Relaxed structures from a DFT study of amorphous Re2Al; melt-quenched

They can include metastable forms, forms that only their symmetry keeps from distorting, and reference structures, such as a clean host or a free molecule. Many lattices were held, and may come from another functional. Learned potentials proposed many of the starting structures, and made any amorphous part.

A cell of the glass (47 Al and 94 Re atoms), relaxed in PBEsol with its volume free:
141
Lattice="12.8041 0 0 0 12.8041 0 0 0 12.8041" pbc="T T T"
Re 8.805 5.15 0.063
Re 0.413 7.674 0.359
Re 0.28 3.097 0.48
Al 5.895 3.724 0.678
Re 10.697 6.746 0.748
Re 9.49 1.103 0.884
Al 6.018 11.7 1.074
Re 6.495 6.162 1.198
Re 11.08 11.576 1.175
Re 10.633 3.708 1.317
Al 4.568 7.823 1.413
Re 2.22 9.506 1.392
Re 1.048 11.709 1.427
Re 6.911 9.141 1.498
Re 9.658 9.135 1.514
Re 8.544 11.42 1.45
Al 3.556 12.276 1.492
Re 2.513 6.46 1.722
Re 12.682 5.718 1.939
Re 11.816 1.149 2.011
Al 7.094 1.234 2.036
Re 4.199 2.17 2.036
Al 2.169 4.009 2.045
Al 1.589 1.488 2.095
Al 12.292 9.485 2.14
Al 8.033 3.966 2.256
Re 8.502 6.946 2.363
Re 4.573 5.024 2.574
Re 4.681 10.11 2.556
Re 12.558 3.458 3.154
Re 9.738 2.177 3.273
Re 10.092 5.088 3.447
Re 0.887 7.739 3.448
Re 10.934 7.687 3.432
Al 12.334 11.751 3.493
Re 9.694 12.537 3.548
Re 7.242 11.162 3.61
Al 2.049 10.445 3.674
Al 5.141 12.677 3.745
Al 3.429 7.923 3.8
Al 6.348 7.942 3.767
Re 2.638 0.161 3.947
Al 5.777 2.988 4.117
Al 3.137 2.765 4.246
Al 9.757 9.91 4.179
Re 2.273 5.423 4.329
Re 7.191 5.399 4.294
Re 12.471 1.253 4.633
Re 12.303 5.73 4.639
Re 7.418 0.947 4.685
Re 4.886 9.842 4.945
Re 8.802 7.468 4.961
Re 12.4 9.44 5.036
Re 8.308 3.294 5.105
Re 4.701 5.342 5.159
Re 11.026 3.444 5.327
Re 0.93 3.603 5.526
Re 7.471 9.389 5.707
Re 1.018 11.672 5.799
Re 11.258 11.839 5.813
Re 2.368 9.396 5.918
Re 8.69 11.77 5.923
Re 1.865 1.338 6.044
Al 9.786 1.273 5.964
Re 1.113 7.211 6.026
Re 4.891 1.242 6.068
Al 9.425 5.439 6.241
Re 3.578 11.821 6.205
Re 6.186 11.775 6.231
Al 4.135 7.483 6.35
Re 11.255 7.462 6.366
Al 6.674 6.788 6.52
Re 3.695 3.521 6.641
Re 6.599 4.065 6.809
Al 10.209 9.83 6.97
Re 11.951 1.733 7.244
Re 12.318 4.781 7.205
Re 7.378 1.313 7.391
Re 2.315 5.415 7.529
Re 0.089 9.602 7.56
Re 9.446 3.386 7.683
Re 4.795 9.797 7.651
Re 8.891 7.786 7.804
Al 7.587 10.259 8.012
Al 0.056 12.254 8.034
Al 1.271 2.863 8.091
Al 2.507 8.18 8.14
Al 3.006 0.628 8.188
Al 9.982 12.457 8.168
Re 2.364 10.797 8.333
Re 5.068 2.35 8.405
Re 0.282 6.995 8.496
Re 4.981 5.136 8.556
Re 7.845 5.674 8.591
Al 10.603 5.825 8.648
Re 5.444 12.311 8.554
Re 5.241 7.533 8.911
Re 11.088 8.489 9.098
Al 7.232 3.357 9.262
Re 11.543 3.215 9.374
Al 3.023 3.852 9.715
Al 9.12 1.567 9.794
Re 0.644 4.871 9.811
Re 11.683 0.685 9.932
Re 7.855 12.054 9.919
Al 7.435 7.869 10.009
Re 6.012 10.068 9.984
Al 11.65 10.857 9.961
Al 3.03 6.471 10.071
Al 0.981 9.095 10.137
Re 3.599 9.224 10.144
Re 9.077 9.69 10.105
Al 1.391 12.599 10.203
Al 6.347 1.243 10.301
Re 9.367 4.185 10.383
Re 3.659 1.443 10.484
Re 9.7 6.742 10.785
Al 0.875 2.402 10.862
Re 5.241 3.586 10.966
Re 12.273 7 10.995
Re 6.892 5.454 11.077
Al 4.826 12.029 11.237
Al 10.014 12.065 11.622
Re 10.757 2.266 11.824
Re 5.613 7.697 11.83
Re 11.526 4.711 11.857
Al 2.435 10.959 11.947
Re 7.898 2.746 12.029
Re 10.723 9.1 12.017
Al 7.462 10.241 12.082
Al 2.781 7.91 12.211
Re 7.553 0.111 12.252
Re 1.476 5.314 12.327
Al 12.531 0.358 12.378
Re 2.301 0.74 12.444
Al 0.048 10.23 12.437
Re 4.271 5.604 12.464
Re 8.275 7.742 12.535
Al 3.135 3.164 12.564
Re 4.623 9.873 12.576
Re 5.3 1.395 12.713

A cell of the glass (47 Al and 94 Re atoms), relaxed in PBEsol with its volume free:
141
Lattice="12.8143 0 0 0 12.8143 0 0 0 12.8143" pbc="T T T"
Al 4.5 7.256 0.08
Re 1.543 7.49 0.094
Al 6.758 3.809 0.216
Re 12.109 5.594 0.154
Re 8.028 10.943 0.25
Al 2.088 4.924 0.262
Re 11.575 1.404 0.474
Re 6.003 9.272 0.552
Re 3.293 0.681 0.78
Re 3.329 9.376 0.935
Al 10.152 3.514 1.162
Re 6.783 0.074 1.294
Al 11.974 11.631 1.534
Re 12.786 3.493 1.575
Re 4.526 4.949 1.595
Al 8.499 5.492 1.579
Re 8.544 8.231 1.632
Al 5.357 2.202 1.692
Al 11.505 8.228 1.702
Re 9.572 0.177 1.781
Re 2.17 11.462 1.753
Re 2.556 2.97 2.064
Al 0.763 0.998 2.177
Re 3.052 6.908 2.19
Al 6.235 7.112 2.177
Al 0.643 6.079 2.264
Re 4.78 11.442 2.261
Re 9.713 10.493 2.39
Re 10.908 5.804 2.674
Al 1.244 9.145 2.697
Al 7.092 10.146 2.672
Re 7.961 2.052 2.767
Re 6.674 4.251 3.08
Re 11.038 2.088 3.15
Re 4.536 8.966 3.182
Al 3.269 0.512 3.496
Re 5.886 0.802 3.82
Re 4.486 3.113 3.844
Al 9.382 3.996 3.827
Re 0.729 11.692 3.825
Re 9.828 8.093 3.868
Re 11.724 9.953 3.917
Al 8.105 12.328 3.918
Re 7.995 6.202 4.034
Al 2.378 4.982 4.069
Al 4.739 6.26 4.061
Re 10.717 12.459 4.174
Al 12.367 4.229 4.337
Al 12.547 7.444 4.314
Re 3.214 10.776 4.533
Re 2.57 7.898 4.613
Al 0.015 1.129 4.715
Al 6.565 8.301 4.724
Re 5.839 11.071 4.669
Al 2.296 2.426 4.988
Al 9.169 10.169 5.057
Al 9.139 1.804 5.215
Re 10.406 6.011 5.289
Re 6.798 2.92 5.357
Al 0.947 9.844 5.618
Re 6.287 5.566 5.935
Re 2.095 12.655 5.963
Re 4.195 4.078 6.073
Al 4.296 9.187 6.143
Re 6.833 0.472 6.317
Re 11.287 8.546 6.318
Re 11.576 11.25 6.347
Re 1.379 4.34 6.392
Re 8.681 4.421 6.398
Al 8.569 7.758 6.387
Al 4.495 1.598 6.478
Re 3.543 6.579 6.453
Re 9.099 12.261 6.494
Re 11.189 1.073 6.602
Al 12.506 6.132 6.683
Re 7.051 10.106 6.678
Re 11.155 3.659 6.762
Re 4.656 11.808 6.849
Re 0.707 2.015 7.087
Re 5.914 7.632 7.345
Re 1.417 8.118 7.36
Re 9.662 9.902 7.726
Re 6.482 3.244 7.903
Al 2.449 10.577 7.896
Re 10.146 6.343 8.003
Al 8.741 1.535 8.117
Al 2.957 3.168 8.12
Re 7.526 5.872 8.142
Re 0.179 12.413 8.168
Re 2.9 0.474 8.337
Re 1.92 5.796 8.423
Al 12.327 9.879 8.444
Re 4.619 5.261 8.633
Re 5.244 9.867 8.571
Re 7.416 11.697 8.617
Re 3.6 8.022 8.671
Re 12.635 4.352 8.816
Re 5.798 0.868 8.888
Al 11.407 2.118 8.872
Re 10.428 12.357 8.896
Re 9.465 4.017 9.033
Re 12.402 7.287 8.956
Re 7.75 8.699 8.98
Re 1.139 1.893 9.652
Re 10.326 8.544 9.921
Re 4.51 11.773 9.898
Al 4.823 2.98 10.044
Al 5.816 7.3 10.181
Al 1.381 8.757 10.153
Al 7.498 2.36 10.32
Re 6.867 4.75 10.28
Al 1.752 11.695 10.291
Re 8.598 6.599 10.394
Re 9.1 10.761 10.382
Re 2.394 4.021 10.542
Re 10.942 5.726 10.517
Re 12.221 0.555 10.737
Re 3.135 6.758 10.76
Al 6.47 10.212 10.824
Re 12.05 10.787 10.84
Re 9.974 1.911 10.896
Re 0.757 5.959 10.899
Re 3.265 0.968 11.025
Al 3.851 9.455 11.145
Al 7.447 12.674 11.1
Re 12.126 3.49 11.384
Re 4.786 5.126 11.612
Al 12.104 8.035 11.725
Re 9.039 4.29 11.776
Re 8.182 8.637 11.764
Re 5.723 1.41 12.087
Al 10.148 12.363 12.105
Re 1.277 2.277 12.444
Re 4.988 11.629 12.471
Al 3.801 3.044 12.583
Re 7.001 6.413 12.579
Re 10.339 9.698 12.645
Re 1 12.584 12.594
Re 9.901 6.885 12.732
Al 0.897 9.982 12.685
Re 8.431 1.791 12.783
